Relaxed structures: β-In0.25Ga1.75O3/β-Al0.25In0.25Ga1.5O3 on β-In0.25Ga1.75O3(001)

Each layer is strained to the substrate's lattice, and an alloy is one ordered cell. In a superlattice, the layers' middles were held while the interfaces relaxed.

Bulk beta-Al0.25In0.25Ga1.5O3, strained in its (001) plane (Al0.25In0.25Ga1.5O3), relaxed in r2SCAN:
{"group": "Pm", "cell": {"a": 5.832, "b": 3.086, "c": 12.436, "beta": 103.43}, "sites": [["Al", "1b", 0.3167, 0.5, 0.1582], ["Ga", "1a", 0.2205, 0, 0.9217], ["Ga", "1a", 0.6741, 0, 0.3346], ["Ga", "1a", 0.803, 0, 0.095], ["Ga", "1b", 0.1924, 0.5, 0.3967], ["Ga", "1b", 0.7038, 0.5, 0.8514], ["Ga", "1b", 0.7816, 0.5, 0.5808], ["In", "1a", 0.3156, 0, 0.6584], ["O", "1a", 0.1209, 0, 0.162], ["O", "1a", 0.2414, 0, 0.4801], ["O", "1a", 0.4525, 0, 0.8397], ["O", "1a", 0.5576, 0, 0.1708], ["O", "1a", 0.7269, 0, 0.4962], ["O", "1a", 0.9059, 0, 0.8492], ["O", "1b", 0.0805, 0.5, 0.6631], ["O", "1b", 0.2656, 0.5, 0.0057], ["O", "1b", 0.4256, 0.5, 0.3161], ["O", "1b", 0.5848, 0.5, 0.6793], ["O", "1b", 0.7537, 0.5, 0.0113], ["O", "1b", 0.8768, 0.5, 0.3298]]}

A superlattice of the two layers (3 Al, 32 Ga, 5 In and 60 O atoms), relaxed in r2SCAN:
100
Lattice="12.436 0 0 0 3.086 0 5.6684 0 28.4616" pbc="T T T"
O 8.15 1.543 0.458
O 1.842 0 0.683
Ga 4.676 1.543 1.092
Ga 11.157 0 1.238
O 5.648 0 1.374
O 12.14 1.543 1.497
In 7.761 0 1.79
Al 1.533 1.543 1.793
O 3.352 1.543 2.41
O 9.83 0 2.565
O 1.365 0 3.161
O 7.656 1.543 3.318
Ga 3.247 0 3.821
Ga 9.635 1.543 3.99
O 5.185 0 4.124
O 11.556 1.543 4.276
Ga 6.164 1.543 4.433
Ga 12.53 0 4.555
O 2.913 1.543 4.974
O 9.334 0 5.139
O 6.783 1.543 6.129
O 12.933 0 6.358
Ga 3.318 1.543 6.764
Ga 9.809 0 6.923
O 4.289 0 7.042
O 10.792 1.543 7.179
In 6.405 0 7.463
Al 12.62 1.543 7.469
O 1.999 1.543 8.086
O 8.475 0 8.239
O 12.45 0 8.835
O 6.301 1.543 8.99
Ga 1.893 0 9.496
Ga 8.279 1.543 9.665
O 3.831 0 9.796
O 10.202 1.543 9.948
Ga 4.809 1.543 10.107
Ga 11.176 0 10.228
O 13.994 1.543 10.649
O 7.981 0 10.813
O 5.422 1.543 11.806
O 11.58 0 12.034
Ga 14.397 1.543 12.44
Ga 8.455 0 12.597
O 2.93 0 12.721
O 9.439 1.543 12.86
In 5.042 0 13.141
Al 11.271 1.543 13.147
O 13.084 1.543 13.772
O 7.118 0 13.911
O 11.101 0 14.515
O 4.942 1.543 14.669
Ga 12.982 0 15.188
Ga 6.914 1.543 15.336
O 14.924 0 15.49
O 8.836 1.543 15.63
Ga 3.464 1.543 15.808
Ga 9.814 0 15.887
O 12.659 1.543 16.341
O 6.603 0 16.478
O 4.082 1.543 17.508
O 10.275 0 17.676
Ga 13.056 1.543 18.136
Ga 7.042 0 18.269
O 14.026 0 18.417
O 8.014 1.543 18.531
In 16.121 0 18.847
Ga 9.911 1.543 18.842
O 11.79 1.543 19.508
O 5.748 0 19.62
O 9.755 0 20.256
O 16.025 1.543 20.377
Ga 11.649 0 20.908
Ga 5.553 1.543 21.042
O 13.586 0 21.213
O 7.477 1.543 21.334
Ga 14.558 1.543 21.525
Ga 8.449 0 21.604
O 11.315 1.543 22.058
O 5.249 0 22.188
O 15.177 1.543 23.225
O 8.917 0 23.39
Ga 11.705 1.543 23.85
Ga 5.688 0 23.979
O 12.675 0 24.129
O 6.661 1.543 24.237
In 14.774 0 24.561
Ga 8.554 1.543 24.557
O 10.435 1.543 25.217
O 16.834 0 25.335
O 8.399 0 25.973
O 14.677 1.543 26.091
Ga 10.291 0 26.614
Ga 16.649 1.543 26.762
O 12.226 0 26.916
O 6.137 1.543 27.046
Ga 13.199 1.543 27.223
Ga 7.104 0 27.342
O 9.951 1.543 27.764
O 16.356 0 27.912
